Relaxed point defects in LuYO3 (P63/mmc)

Each is one defect in a periodic cell, named by the atoms that it adds and removes. Nearby atoms may have rearranged, and its site needn't be the most stable one. Unless it was free, the lattice is the bulk crystal's, which may come from another functional.

O in place of one Lu atom (Lu13O43Y14, charge -5), loosely relaxed in r2SCAN:
70
Lattice="7.2953 6.3179 0 -1.8238 9.4769 0 0 0 12.6936" pbc="T T T"
Y 3.614 6.329 0.21
Y 3.665 12.646 0.244
Y 1.773 3.069 0.349
Y -1.807 9.468 0.312
O -0.108 2.092 0.891
O 1.634 5.316 0.926
O 0.231 8.318 0.863
O 5.419 5.299 0.957
O 3.689 8.527 0.985
O 1.916 11.387 0.972
O 5.622 11.609 0.998
O -1.701 9.161 2.625
O 1.989 3.144 2.677
O 3.507 6.226 2.684
O 3.608 12.742 2.828
Lu 1.771 5.145 3.11
Lu 0.137 8.406 3.052
Lu 5.5 5.469 3.225
Lu 3.801 8.319 3.211
Lu 1.871 11.58 3.185
Lu 5.44 11.754 3.178
O 1.933 9.474 3.349
O 0.05 6.336 3.534
O 5.249 9.771 3.484
O 5.375 7.228 4.477
O -0.095 8.571 5.237
O 2.02 5.205 5.279
O 5.572 4.908 5.37
O 3.389 8.391 5.38
O 1.846 11.701 5.385
O 5.418 11.66 5.402
O 0.218 2.269 5.592
Y 5.475 9.316 5.747
Y 0.021 6.385 6.113
Y 7.238 6.465 6.107
Y 3.822 6.315 6.177
Y 1.754 9.538 6.189
Y 1.883 3.244 6.558
Y 3.726 12.595 6.606
O 1.702 7.421 7.317
O 5.483 7.357 7.319
O 3.576 10.414 7.344
O 3.74 4.311 7.434
O 0.166 4.537 7.387
O 0.064 10.476 7.418
O 5.643 13.706 7.401
O 1.856 3.162 9.3
O 3.685 12.627 9.278
Lu 1.838 7.366 9.441
O 0.003 0.024 9.545
Lu 0.029 4.238 9.484
O 3.647 6.306 9.462
Lu 5.471 7.377 9.519
Lu 3.69 10.509 9.474
Lu 5.492 13.72 9.546
Lu 3.673 4.211 9.618
O 5.524 9.482 9.55
Lu 0.006 10.537 9.573
O 1.852 9.471 9.795
O 0.01 6.347 9.888
O 0.082 4.117 11.638
O 1.974 7.319 11.625
O 3.756 10.653 11.638
O 5.379 7.356 11.672
O -0.004 10.557 11.74
O 5.383 13.717 11.725
O 3.641 4.14 11.776
Y 0.036 6.294 12.418
Y 1.909 9.476 12.484
Y 5.542 9.439 12.66

O in place of one Lu atom (Lu13O43Y14, charge -2, atomic moments summing to 0.9 μB), loosely relaxed in r2SCAN:
70
Lattice="7.2953 6.3179 0 -1.8238 9.4769 0 0 0 12.6936" pbc="T T T"
Y 3.674 6.336 0.209
Y 3.608 12.618 0.215
Y 1.789 9.445 0.283
Y 5.458 15.606 0.291
O 1.808 5.233 0.866
O 5.494 11.536 0.868
O 5.386 5.195 1
O 0.039 8.179 0.982
O 3.769 8.497 1.011
O 1.702 11.655 1.022
O -0.016 2.746 1.277
O 0.014 3.708 2.232
O 5.441 15.688 2.639
O 1.78 9.427 2.796
O 3.61 6.22 2.858
O 3.754 12.613 2.879
Lu 1.766 5.105 3.096
Lu 5.558 11.432 3.092
Lu 5.494 5.256 3.216
Lu 3.562 8.326 3.224
Lu -0.069 8.453 3.199
Lu 1.952 11.525 3.238
O 0.009 6.333 3.457
O 2.168 3.176 3.721
O 5.139 9.505 3.715
O 1.89 5.345 5.31
O 5.406 11.684 5.31
O 5.488 5.25 5.407
O 3.408 8.23 5.398
O -0.009 8.581 5.371
O 2.062 11.369 5.407
O -0.007 1.984 5.503
Y 1.843 3.086 5.984
Y 5.452 9.41 5.987
Y -0.001 6.323 6.091
Y 0.003 0.085 6.527
Y 3.589 6.261 6.481
Y 3.72 12.568 6.492
Y 1.823 9.433 6.566
O 3.579 4.111 7.329
O -0.005 4.261 7.274
O 1.695 7.258 7.431
O 5.392 7.436 7.417
O 3.786 10.405 7.386
O 0.05 10.637 7.436
O 5.593 13.62 7.391
O 3.668 12.606 9.308
O 5.465 15.775 9.321
Lu -0.011 4.182 9.403
O 3.655 6.276 9.441
O 1.803 9.441 9.35
Lu 3.652 4.167 9.481
Lu 3.631 10.501 9.516
Lu 5.485 13.663 9.535
Lu 1.827 7.333 9.575
Lu 5.469 7.346 9.58
Lu -0.012 10.503 9.594
O 1.821 3.137 9.824
O 0.005 6.267 9.894
O 5.451 9.464 9.858
O 0.003 4.12 11.644
O 3.744 4.231 11.657
O 1.946 7.449 11.733
O 3.48 10.573 11.702
O 5.383 13.732 11.723
O 5.609 7.328 11.806
O -0.109 10.441 11.825
Y 1.923 3.209 12.436
Y 5.362 9.535 12.428
Y 0.019 6.259 12.471

O in place of one Lu atom (Lu13O43Y14, charge -4, atomic moments summing to 0.9 μB), loosely relaxed in r2SCAN:
70
Lattice="7.2953 6.3179 0 -1.8238 9.4769 0 0 0 12.6936" pbc="T T T"
Y 3.619 6.319 0.193
Y 3.666 12.633 0.215
Y 1.766 3.097 0.35
Y 7.289 6.335 0.347
O -0.119 2.135 0.86
O 1.635 5.336 0.918
O 0.199 8.34 0.903
O 3.698 8.562 0.927
O 5.416 5.26 0.989
O 1.911 11.395 0.983
O 5.61 11.585 0.963
O 3.524 6.279 2.63
O 1.996 3.2 2.689
O 5.513 15.573 2.684
O 3.632 12.722 2.889
Lu 1.777 5.2 3.092
Lu 3.75 8.394 3.106
Lu 0.058 8.458 3.084
Lu 5.469 11.687 3.147
Lu 5.463 5.418 3.23
Lu 1.849 11.595 3.176
O 1.898 9.477 3.37
O 0.031 6.365 3.509
O 5.3 9.692 3.53
O 5.089 7.198 4.626
O 2.01 5.202 5.278
O 3.465 8.39 5.325
O -0.076 8.553 5.287
O 5.675 5.007 5.409
O 1.864 11.695 5.378
O 5.426 11.668 5.368
O 0.218 2.127 5.625
Y 5.536 9.344 5.818
Y 0.028 6.358 6.089
Y 1.787 9.538 6.16
Y 3.773 6.309 6.316
Y 0.049 0.066 6.407
Y 1.88 3.212 6.524
Y 3.742 12.592 6.576
O 0.077 4.435 7.317
O 1.771 7.39 7.289
O 3.638 10.398 7.309
O 3.741 4.281 7.414
O 5.462 7.41 7.36
O 0.17 10.451 7.426
O 5.674 13.657 7.412
O 1.848 3.167 9.258
O 3.689 12.625 9.254
O 0.015 0.029 9.373
O 3.642 6.298 9.432
Lu 1.835 7.376 9.438
Lu 0.023 4.24 9.453
Lu 5.467 7.362 9.542
Lu 3.689 10.509 9.457
Lu 3.674 4.203 9.612
Lu 0.013 10.548 9.589
Lu 5.488 13.721 9.561
O 5.519 9.471 9.677
O 0.013 6.347 9.835
O 1.854 9.479 9.776
O 0.115 4.157 11.608
O 1.967 7.337 11.618
O 3.717 10.678 11.614
O 5.42 7.291 11.691
O -0.025 10.557 11.732
O 5.388 13.736 11.716
O 3.643 4.146 11.764
Y 0.041 6.318 12.417
Y 1.889 9.491 12.473
Y 5.557 9.46 12.548

O in place of one Y atom (Lu14O43Y13, charge +1), loosely relaxed in r2SCAN:
70
Lattice="7.2953 6.3179 0 -1.8238 9.4769 0 0 0 12.6936" pbc="T T T"
Y 1.75 3.102 0.22
Y 3.632 12.55 0.176
Y 3.385 6.35 0.253
O 5.582 5.523 0.833
O 3.701 8.539 0.928
O 5.549 11.493 1.005
O -0.177 2.429 1.101
O 1.653 5.281 1.055
O 0.454 8.167 1.072
O 1.803 11.419 1.083
O 3.654 6.289 2.801
O 3.651 12.768 2.77
O 1.847 3.154 3.026
Lu 0.023 8.434 3.119
Lu 3.642 8.433 3.107
Lu -0.005 2.111 3.194
Lu 1.809 5.26 3.232
O -1.814 9.479 3.162
Lu 1.859 11.626 3.246
Lu 5.444 11.611 3.169
Lu 5.485 5.323 3.336
O -0.029 6.307 3.516
O 1.85 9.512 3.53
O 5.444 9.499 3.528
O 3.649 8.222 5.28
O -0.069 8.459 5.319
O 5.279 11.665 5.322
O 0.108 2.095 5.383
O 1.907 5.213 5.391
O 5.444 5.26 5.411
O 1.874 11.704 5.411
Y -0.056 6.327 6.148
Y 1.833 9.457 6.118
Y 5.448 9.46 6.082
Y -1.759 9.479 6.424
Y 3.617 6.31 6.53
Y 1.83 3.169 6.568
Y 3.626 12.602 6.634
O -0.163 4.255 7.291
O 1.736 7.397 7.284
O 3.663 10.35 7.334
O 0.105 10.459 7.334
O 3.636 4.248 7.435
O 5.516 7.472 7.351
O 5.543 13.671 7.352
O 1.78 3.176 9.172
O 3.596 12.59 9.202
O 3.662 6.298 9.323
Lu 1.803 7.346 9.443
Lu 5.494 7.321 9.434
O -1.805 9.448 9.417
Lu -0.053 4.186 9.467
Lu 0.009 10.53 9.521
Lu 3.648 10.478 9.507
Lu 5.443 13.657 9.535
Lu 3.611 4.181 9.637
O -0.012 6.297 9.653
O 1.83 9.434 9.727
O 5.45 9.371 9.934
O 0.122 4.184 11.635
O 1.908 7.283 11.624
O 0.233 10.85 11.594
O 5.32 13.314 11.635
O 3.625 10.672 11.686
O 3.678 4.273 11.839
O 5.466 7.073 11.82
Y -0.028 6.327 12.523
Y 1.773 9.513 12.501
Y 5.513 9.556 12.527
O 6.355 6.259 12.599

O in place of one Y atom (Lu14O43Y13, charge -1), loosely relaxed in r2SCAN:
70
Lattice="7.2953 6.3179 0 -1.8238 9.4769 0 0 0 12.6936" pbc="T T T"
Y -0.032 6.312 0.09
Y 3.666 12.561 0.117
Y 1.766 3.113 0.163
Y 3.426 6.34 0.229
O 5.55 5.471 0.855
O 3.671 8.54 0.94
O -0.144 2.489 1.105
O 1.747 5.241 1.089
O 0.403 8.282 1.083
O 1.817 11.457 1.08
O 5.47 11.45 1.066
O 3.642 6.329 2.848
O 3.648 12.778 2.845
O 1.86 3.175 3.125
Lu 0.023 8.441 3.146
Lu 3.638 8.462 3.107
Lu 0.002 2.144 3.171
O -0.035 6.307 3.206
Lu 1.86 11.632 3.236
Lu 5.431 11.623 3.223
O 0.03 0.034 3.304
Lu 1.811 5.281 3.278
Lu 5.492 5.356 3.254
O 1.845 9.521 3.556
O 5.443 9.505 3.56
O 5.401 5.27 5.347
O 3.654 8.233 5.284
O 0.104 2.117 5.369
O 1.824 5.268 5.444
O -0.031 8.34 5.352
O 1.884 11.696 5.41
O 5.369 11.696 5.39
Y 1.839 9.443 6.114
Y 5.466 9.462 6.091
Y -1.776 9.472 6.279
Y -0.048 6.338 6.495
Y 3.635 6.318 6.525
Y 1.816 3.154 6.554
Y 3.622 12.619 6.608
O -0.167 4.157 7.313
O 5.54 7.437 7.342
O 1.829 7.458 7.317
O 0.076 10.436 7.292
O 3.671 10.375 7.323
O 3.635 4.241 7.409
O 5.442 13.768 7.356
O 1.778 3.166 9.147
O -0.006 6.292 9.193
O 3.599 12.594 9.223
O 3.667 6.287 9.309
Lu -0.047 4.185 9.5
Lu 1.816 7.332 9.479
Lu 5.509 7.307 9.455
O -1.799 9.439 9.53
Lu 0.007 10.516 9.499
Lu 3.652 10.478 9.508
Lu 3.608 4.174 9.62
Lu 5.457 13.649 9.564
O 1.836 9.422 9.705
O 5.455 9.369 9.906
O 0.136 4.254 11.635
O 1.829 7.226 11.639
O 0.242 10.854 11.557
O 5.463 13.122 11.593
O 3.612 10.642 11.671
O 3.662 4.253 11.789
O 5.376 7.146 11.804
O 6.282 6.146 12.449
Y 1.744 9.534 12.511
Y 5.514 9.54 12.552

O in place of one Y atom (Lu14O43Y13, charge -3), loosely relaxed in r2SCAN:
70
Lattice="7.2953 6.3179 0 -1.8238 9.4769 0 0 0 12.6936" pbc="T T T"
Y 3.59 6.328 0.108
Y -0.012 6.356 0.117
Y 1.812 3.156 0.164
O 1.764 5.303 1.05
O 5.568 5.33 0.96
O 3.618 8.528 1.046
O 1.888 11.385 1.019
O -0.064 2.421 1.086
O 0.366 8.349 1.055
O 5.349 11.612 1.081
O 4.48 4.38 1.445
O 1.905 3.179 3.034
O 0.043 6.334 3.139
O 3.682 6.407 3.107
Lu 0.046 8.462 3.129
Lu 1.926 11.651 3.141
Lu 0.053 2.125 3.171
Lu 1.887 5.292 3.232
Lu 5.487 5.281 3.23
Lu 3.665 8.49 3.197
Lu 5.537 11.588 3.237
O -1.791 9.494 3.324
O 5.506 9.486 3.375
O 1.847 9.549 3.562
O 3.758 12.648 3.663
O -0.018 8.345 5.333
O 1.744 11.668 5.331
O 0.108 2.161 5.366
O 1.876 5.288 5.418
O 5.433 5.39 5.354
O 3.725 8.381 5.382
O 5.601 11.586 5.411
Y 1.83 9.492 6.1
Y 3.665 12.663 6.144
Y -1.784 9.498 6.253
Y 5.532 9.491 6.334
Y 1.866 3.165 6.515
Y 0.018 6.349 6.503
Y 3.7 6.36 6.526
O 3.614 10.571 7.242
O 0.003 4.217 7.313
O 3.77 4.183 7.293
O 5.595 7.413 7.316
O 1.858 7.51 7.292
O 0.063 10.44 7.292
O 5.397 13.732 7.285
O 1.824 3.181 9.111
O 3.68 6.313 9.097
O 0.033 6.351 9.117
O 5.504 9.513 9.314
Lu 3.652 10.532 9.421
Lu 3.645 4.219 9.471
Lu 0.023 4.253 9.498
Lu 1.864 7.362 9.466
Lu 5.492 7.385 9.517
O -1.806 9.485 9.534
Lu 0.011 10.545 9.49
Lu 5.48 13.701 9.482
O 1.841 9.449 9.641
O 3.629 12.639 9.562
O 5.001 7.572 11.547
O 0.305 10.892 11.537
O 5.582 13.265 11.536
O 0.056 4.215 11.638
O 3.606 4.339 11.607
O 1.808 7.224 11.609
O 3.709 10.539 11.602
Y 1.792 9.498 12.486
Y 3.683 12.597 12.497
Y 5.459 9.444 12.669

O in place of one Y atom (Lu14O43Y13, charge -5), loosely relaxed in r2SCAN:
70
Lattice="7.2953 6.3179 0 -1.8238 9.4769 0 0 0 12.6936" pbc="T T T"
Y 5.423 9.549 0.126
Y 1.781 3.085 0.171
Y 0.078 6.308 0.201
O 5.167 5.038 1.12
O 1.89 5.258 1.115
O 0.441 8.312 1.137
O 3.592 8.483 1.111
O 1.811 11.434 1.097
O 5.37 11.681 1.142
O -0.102 2.48 1.207
O 0.014 0.022 3.153
O 1.86 3.158 3.241
Lu 5.492 5.277 3.223
O 0.011 6.314 3.2
Lu 0.007 8.443 3.2
Lu 3.63 8.427 3.25
Lu 1.866 11.602 3.217
Lu -0.002 2.121 3.28
Lu 1.85 5.271 3.284
O 3.664 6.337 3.303
O 5.438 9.486 3.337
Lu 5.482 11.586 3.296
O 3.678 12.651 3.536
O 1.825 9.507 3.634
O 5.502 5.345 5.417
O -0.102 8.378 5.393
O 3.747 8.376 5.426
O 1.799 11.687 5.393
O 0.048 2.101 5.474
O 1.832 5.298 5.468
O 5.528 11.564 5.47
Y 1.837 9.494 6.129
Y 3.658 12.661 6.326
Y 1.882 3.194 6.563
Y -0.029 6.346 6.585
Y 3.673 6.355 6.554
Y -1.784 9.491 6.58
Y 5.503 9.454 6.562
O 1.789 7.542 7.296
O 0.189 10.516 7.318
O 3.577 10.455 7.312
O 0.031 4.219 7.353
O 3.752 4.216 7.35
O 5.502 7.356 7.403
O 5.386 13.692 7.374
O -0.04 6.338 9.123
O 3.538 6.384 9.069
O -1.632 9.578 9.146
O 1.872 3.256 9.2
O 5.587 9.433 9.219
O 3.65 12.44 9.33
Lu 1.755 7.371 9.479
Lu 3.732 10.394 9.516
Lu 0.11 10.633 9.523
Lu 0.028 4.254 9.559
Lu 3.81 4.294 9.579
Lu 5.504 7.189 9.641
Lu 5.34 13.786 9.6
O 1.857 9.445 9.774
O 5.484 5.258 10.618
O 1.809 7.174 11.632
O 4.922 7.849 11.554
O 0.162 10.731 11.635
O 5.744 13.153 11.566
O 3.395 4.121 11.701
O 0.026 4.19 11.713
O 3.688 10.64 11.69
Y 1.808 9.508 12.53
Y 3.752 12.812 12.459
Y 3.717 6.276 12.637

O in place of one Y atom (Lu14O43Y13, charge -2, atomic moments summing to 0.9 μB), loosely relaxed in r2SCAN:
70
Lattice="7.2953 6.3179 0 -1.8238 9.4769 0 0 0 12.6936" pbc="T T T"
Y 3.539 6.385 0.075
Y 1.796 3.175 0.153
O 6.05 5.494 0.158
Y 0.008 6.324 0.2
O 3.645 8.535 1.04
O 1.946 11.542 1.028
O 5.326 11.547 1.026
O -0.127 2.524 1.113
O 1.848 5.278 1.088
O 0.397 8.345 1.095
O 5.303 4.869 1.17
O -0.023 6.292 3.045
O 3.679 6.324 3.014
O 0.003 0.015 3.147
O 1.87 3.167 3.093
Lu 0.011 2.126 3.169
Lu 0.001 8.427 3.164
Lu 3.633 8.437 3.179
Lu 1.862 11.599 3.174
Lu 5.45 11.57 3.171
Lu 1.832 5.271 3.269
Lu 5.496 5.325 3.372
O 3.662 12.694 3.544
O 1.821 9.499 3.561
O 5.453 9.47 3.558
O 5.562 11.65 5.348
O 0.124 2.069 5.37
O 5.448 5.406 5.449
O -0.099 8.343 5.368
O 3.655 8.292 5.358
O 1.744 11.646 5.359
O 1.846 5.283 5.45
Y 1.807 9.461 6.127
Y 5.51 9.472 6.131
Y 3.643 12.642 6.174
Y 1.845 3.141 6.538
Y -0.033 6.321 6.54
Y -1.796 9.5 6.468
Y 3.658 6.361 6.59
O 3.654 10.541 7.238
O -0.089 4.154 7.309
O 3.762 4.157 7.348
O 1.819 7.503 7.315
O 0.085 10.443 7.344
O 5.341 13.671 7.346
O 5.534 7.504 7.352
O 1.802 3.183 9.141
O 0.015 6.343 9.092
O 3.654 6.319 9.138
O -1.815 9.481 9.406
Lu 3.64 10.525 9.408
Lu 3.614 4.224 9.52
Lu -0.001 4.254 9.502
Lu 1.829 7.369 9.484
Lu 5.478 7.387 9.524
Lu 0.007 10.555 9.54
Lu 5.474 13.689 9.514
O 1.826 9.457 9.623
O 5.486 9.508 9.618
O 3.606 12.638 9.732
O 5.687 13.204 11.541
O 0.121 4.252 11.645
O 1.814 7.25 11.637
O 5.058 7.467 11.595
O 3.644 10.486 11.596
O 0.249 10.843 11.607
O 3.57 4.318 11.675
Y 3.69 12.545 12.357
Y 1.779 9.523 12.549
Y 5.477 9.46 12.555

O in place of one Y atom (Lu14O43Y13, charge -4, atomic moments summing to 0.9 μB), loosely relaxed in r2SCAN:
70
Lattice="7.2953 6.3179 0 -1.8238 9.4769 0 0 0 12.6936" pbc="T T T"
Y 3.739 6.344 0.009
Y 5.45 9.558 0.116
Y 1.783 3.119 0.188
Y 0.095 6.349 0.22
O 5.168 5.036 1.135
O 1.925 5.266 1.1
O 0.45 8.362 1.122
O 3.607 8.491 1.11
O 1.913 11.519 1.069
O 5.37 11.667 1.145
O -0.054 2.475 1.184
O 0.023 6.308 3.112
O 1.872 3.155 3.199
Lu 5.498 5.281 3.223
Lu 0.017 8.44 3.189
O -1.801 9.494 3.177
Lu 1.879 11.602 3.209
Lu 0.01 2.111 3.271
Lu 1.863 5.269 3.279
O 3.668 6.345 3.299
Lu 3.64 8.433 3.255
O 5.457 9.482 3.327
Lu 5.496 11.583 3.296
O 1.829 9.509 3.622
O 3.691 12.649 3.583
O 5.491 5.355 5.411
O -0.105 8.35 5.384
O 3.736 8.383 5.429
O 1.768 11.666 5.388
O 0.049 2.104 5.462
O 1.811 5.293 5.458
O 5.552 11.562 5.467
Y 1.817 9.487 6.144
Y 3.654 12.653 6.264
Y 1.853 3.17 6.534
Y 3.662 6.364 6.52
Y -1.808 9.47 6.529
Y 5.5 9.453 6.539
Y -0.033 6.341 6.595
O 3.739 4.207 7.299
O 1.785 7.535 7.31
O 0.131 10.486 7.347
O 3.575 10.47 7.296
O 0.025 4.207 7.367
O 5.505 7.351 7.401
O 5.363 13.691 7.377
O -0.065 6.337 9.141
O 3.534 6.355 9.07
O 1.861 3.236 9.217
O 5.565 9.419 9.235
O -1.715 9.526 9.292
O 3.625 12.447 9.341
Lu 3.757 4.251 9.464
Lu 1.753 7.359 9.494
Lu 3.701 10.399 9.499
Lu 0.06 10.599 9.549
Lu 0.012 4.246 9.567
Lu 5.455 7.218 9.632
Lu 5.333 13.724 9.611
O 1.831 9.441 9.779
O 5.391 5.223 10.746
O 3.502 4.207 11.633
O 1.832 7.203 11.645
O 4.955 7.845 11.569
O 0.21 10.801 11.643
O 5.744 13.162 11.59
O 0.064 4.206 11.721
O 3.722 10.622 11.67
Y 1.832 9.522 12.515
Y 3.766 12.756 12.542

Lu in place of one O atom (Lu15O41Y14, charge +1), relaxed in r2SCAN:
70
Lattice="7.2953 6.3179 0 -1.8238 9.4769 0 0 0 12.6936" pbc="T T T"
Y 1.803 9.493 0.175
Y 3.667 12.627 0.245
Y 5.481 15.707 0.238
Y 3.733 6.332 0.269
O 0.042 8.255 0.904
O 3.703 8.558 0.928
O 1.697 11.665 0.888
O 1.832 5.209 1.026
O 5.521 5.217 1.037
O 5.55 11.432 1.019
Lu 0.11 4.205 1.655
O 3.956 6.454 2.843
O 3.504 12.584 2.799
O -1.715 9.263 2.865
O 1.73 9.65 2.866
Lu 0.16 8.166 3.107
Lu 3.538 8.528 3.131
Lu 1.544 11.772 3.075
O -0.094 5.926 3.192
O 1.397 3.273 3.252
Lu 5.544 5.157 3.262
Lu 2.168 5.548 3.341
O 5.538 9.476 3.327
Lu -0.126 1.805 3.396
Lu 5.233 11.55 3.36
O 3.611 8.396 5.327
O -0.062 8.45 5.293
O 1.835 11.594 5.264
O 1.934 5.338 5.433
O 5.342 11.627 5.444
O -0.015 1.961 5.469
O 5.497 5.253 5.466
Y 1.836 3.167 6.212
Y 0.003 6.332 6.221
Y 5.427 9.444 6.256
Y 1.794 9.476 6.29
Y 3.635 6.345 6.582
Y -1.804 9.445 6.594
Y 3.62 12.618 6.58
O 1.701 7.396 7.349
O 3.65 10.422 7.34
O 0.074 10.61 7.343
O 3.534 4.141 7.362
O -0.003 4.213 7.38
O 5.462 7.496 7.401
O 5.595 13.608 7.38
O 3.667 6.323 9.191
O 3.65 12.637 9.179
O 5.467 15.763 9.208
Lu 0.008 4.193 9.52
Lu 3.68 4.232 9.511
Lu 1.853 7.38 9.506
O 1.816 9.468 9.474
Lu 0 10.496 9.495
Lu 3.617 10.535 9.498
Lu 5.468 13.668 9.526
Lu 5.485 7.345 9.561
O 1.851 3.147 9.826
O 5.463 9.477 9.848
O 0.024 6.3 9.861
O 3.805 4.309 11.66
O 5.514 7.261 11.73
O 1.997 7.384 11.676
O -0.073 10.394 11.675
O 3.524 10.667 11.66
O 5.397 13.704 11.687
O 0.043 4.175 11.835
Y 2.033 3.075 12.225
Y 0.063 6.473 12.282
Y 5.282 9.434 12.315

Lu in place of one O atom (Lu15O41Y14, charge +3), relaxed in r2SCAN:
70
Lattice="7.2953 6.3179 0 -1.8238 9.4769 0 0 0 12.6936" pbc="T T T"
Y 1.799 9.476 0.106
Y 5.441 15.722 0.095
Y 3.684 6.306 0.244
Y 3.66 12.657 0.211
O 0.003 8.3 0.929
O 3.7 8.524 0.914
O 1.737 11.62 0.918
O 1.735 5.206 1.029
O 5.548 11.526 1.036
O 5.514 5.258 1.071
Lu -0.007 4.11 1.472
O 3.711 6.434 2.849
O 1.839 9.48 2.938
O 3.485 12.639 2.921
Lu 0.059 8.308 3.123
Lu 3.75 8.539 3.1
O -1.785 9.307 3.096
Lu 1.65 11.6 3.102
O 1.596 3.269 3.169
O 0 6.142 3.235
O 5.672 9.597 3.181
Lu 5.44 5.254 3.272
Lu -0.013 1.887 3.407
Lu 1.962 5.369 3.355
Lu 5.313 11.692 3.354
O 0.013 8.429 5.298
O 3.658 8.378 5.276
O 1.824 11.588 5.279
O 1.917 5.303 5.43
O 5.385 11.613 5.43
O 0.004 2.028 5.459
O 5.44 5.246 5.455
Y 1.851 3.145 6.315
Y 0.009 6.333 6.283
Y 1.822 9.463 6.31
Y 5.449 9.461 6.311
Y -1.801 9.443 6.532
Y 3.652 6.332 6.587
Y 3.622 12.62 6.564
O 1.727 7.384 7.348
O 3.661 10.423 7.323
O 0.063 10.579 7.331
O 3.55 4.138 7.376
O 0.001 4.214 7.424
O 5.487 7.472 7.369
O 5.586 13.633 7.354
O 3.666 6.316 9.185
O 3.653 12.637 9.176
O 5.473 15.753 9.262
Lu 3.687 4.231 9.52
Lu 5.485 7.333 9.515
Lu 1.853 7.368 9.506
O 1.816 9.456 9.466
Lu 0.003 10.49 9.479
Lu 3.607 10.538 9.471
Lu 5.473 13.658 9.504
Lu 0.004 4.182 9.553
O 1.854 3.145 9.846
O 5.444 9.466 9.841
O 0.024 6.283 9.896
O 3.511 10.664 11.647
O 3.8 4.299 11.69
O 5.461 7.236 11.695
O 1.974 7.385 11.693
O -0.055 10.388 11.667
O 5.371 13.716 11.678
O -0.006 4.112 11.904
Y 2.066 3.037 12.232
Y 5.207 9.384 12.227
Y 0.035 6.503 12.301

Lu in place of one O atom (Lu15O41Y14, charge +5), loosely relaxed in r2SCAN:
70
Lattice="7.2953 6.3179 0 -1.8238 9.4769 0 0 0 12.6936" pbc="T T T"
Y 5.437 15.631 0.106
Y 3.681 6.345 0.226
Y 3.666 12.661 0.24
O 0.095 8.318 0.877
O 3.605 8.596 0.898
O 1.732 11.555 0.902
O 1.736 5.207 0.967
O 5.586 11.559 0.985
O 5.478 5.25 1.06
Lu 0.001 4.153 1.472
O -1.752 9.485 2.74
O 1.53 3.162 2.933
O 3.717 6.409 2.854
O 5.756 9.483 2.924
O 3.532 12.637 2.907
O 0.013 6.084 3.139
Lu 0.034 8.307 3.071
Lu 3.736 8.515 3.076
Lu 1.68 11.578 3.08
Lu 5.509 5.279 3.239
Lu 1.991 5.296 3.347
O 1.821 9.461 3.323
Lu 5.318 11.614 3.347
Lu 0 1.899 3.639
O -0.145 8.419 5.239
O 3.789 8.387 5.25
O 1.756 11.707 5.251
O 1.894 5.267 5.41
O 5.527 5.314 5.421
O 5.397 11.544 5.412
O 0.025 2.059 5.622
Y 1.798 9.488 6.057
Y -0.001 6.335 6.271
Y 1.888 3.169 6.464
Y 5.419 9.467 6.46
Y 3.625 12.64 6.545
Y 3.684 6.378 6.554
Y -1.794 9.418 6.673
O 1.725 7.466 7.282
O 3.539 10.419 7.284
O 3.613 4.219 7.362
O 5.479 7.468 7.448
O 0.156 10.533 7.385
O 5.597 13.582 7.382
O 0.002 4.245 7.488
O 3.652 12.62 9.144
O 3.641 6.363 9.228
O 5.46 15.719 9.258
Lu 3.524 10.527 9.42
Lu 3.723 4.274 9.501
Lu 1.797 7.356 9.452
Lu -0.031 10.491 9.528
Lu 5.469 13.61 9.525
Lu -0.007 4.121 9.571
Lu 5.474 7.323 9.596
O 1.9 3.171 9.838
O 5.377 9.485 9.834
O 1.749 9.437 9.865
O 0.012 6.199 9.972
O 1.997 7.311 11.649
O 3.506 10.776 11.596
O 3.874 4.336 11.669
O -0.195 10.497 11.742
O 5.401 13.734 11.712
O 5.508 7.321 11.808
O -0.007 3.741 12.082
Y 2.176 3.127 12.217
Y 5.102 9.484 12.218
Y 0.077 6.514 12.328
Y 1.764 9.481 12.467

Lu in place of one O atom (Lu15O41Y14, charge -1), loosely relaxed in r2SCAN:
70
Lattice="7.2953 6.3179 0 -1.8238 9.4769 0 0 0 12.6936" pbc="T T T"
Y 1.825 3.142 0.226
Y -0.018 6.319 0.232
Y 3.67 6.324 0.234
Y 5.466 9.515 0.242
Y 1.85 9.452 0.258
Y 3.615 12.613 0.251
O 1.829 5.266 0.919
O -0.016 1.953 1.028
O 5.656 5.349 1.02
O 3.72 8.402 0.981
O -0.171 8.529 1.014
O 1.775 11.531 0.975
O 5.445 11.644 0.982
Lu 0.005 0.03 1.95
O 0.049 6.261 2.735
O 1.862 3.239 2.76
O 3.587 6.284 2.762
O 2.021 9.341 2.823
O 3.426 12.509 2.849
O 5.446 9.731 2.864
Lu 1.816 5.266 3.179
Lu 3.89 8.339 3.225
Lu 1.638 11.389 3.218
Lu 5.406 11.837 3.224
Lu -0.028 2.497 3.422
Lu 5.198 5.058 3.427
Lu 0.301 8.267 3.425
O 1.834 5.27 5.375
O 3.649 8.426 5.408
O 1.829 11.576 5.41
O 5.465 11.59 5.416
O -0.005 2.321 5.479
O 5.287 5.154 5.483
O 0.186 8.324 5.481
Y 0.003 0.005 5.974
Y 1.828 3.177 6.526
Y 0.015 6.308 6.54
Y 3.631 6.312 6.54
Y 1.849 9.461 6.548
Y 5.472 9.509 6.534
Y 3.621 12.619 6.551
O 5.557 7.32 7.301
O -0.088 10.492 7.305
O 5.482 13.792 7.297
O 0.017 4.242 7.439
O 3.61 4.207 7.44
O 1.844 7.348 7.439
O 3.65 10.524 7.417
O 1.84 9.475 9.319
O 5.469 9.491 9.332
O 3.641 12.621 9.298
O 1.84 3.169 9.411
O 0.006 6.305 9.383
O 3.64 6.325 9.379
Lu 5.451 7.392 9.442
Lu 0.032 10.546 9.449
Lu 5.471 13.654 9.434
Lu 0.005 4.204 9.634
Lu 3.663 4.221 9.633
Lu 1.818 7.377 9.636
Lu 3.649 10.53 9.634
O -1.82 9.47 9.724
O 5.42 7.416 11.607
O 0.065 10.547 11.612
O 5.45 13.599 11.599
O -0.017 4.164 11.781
O 3.718 4.232 11.78
O 1.781 7.414 11.78
O 3.643 10.529 11.769
Y 5.47 15.774 11.979
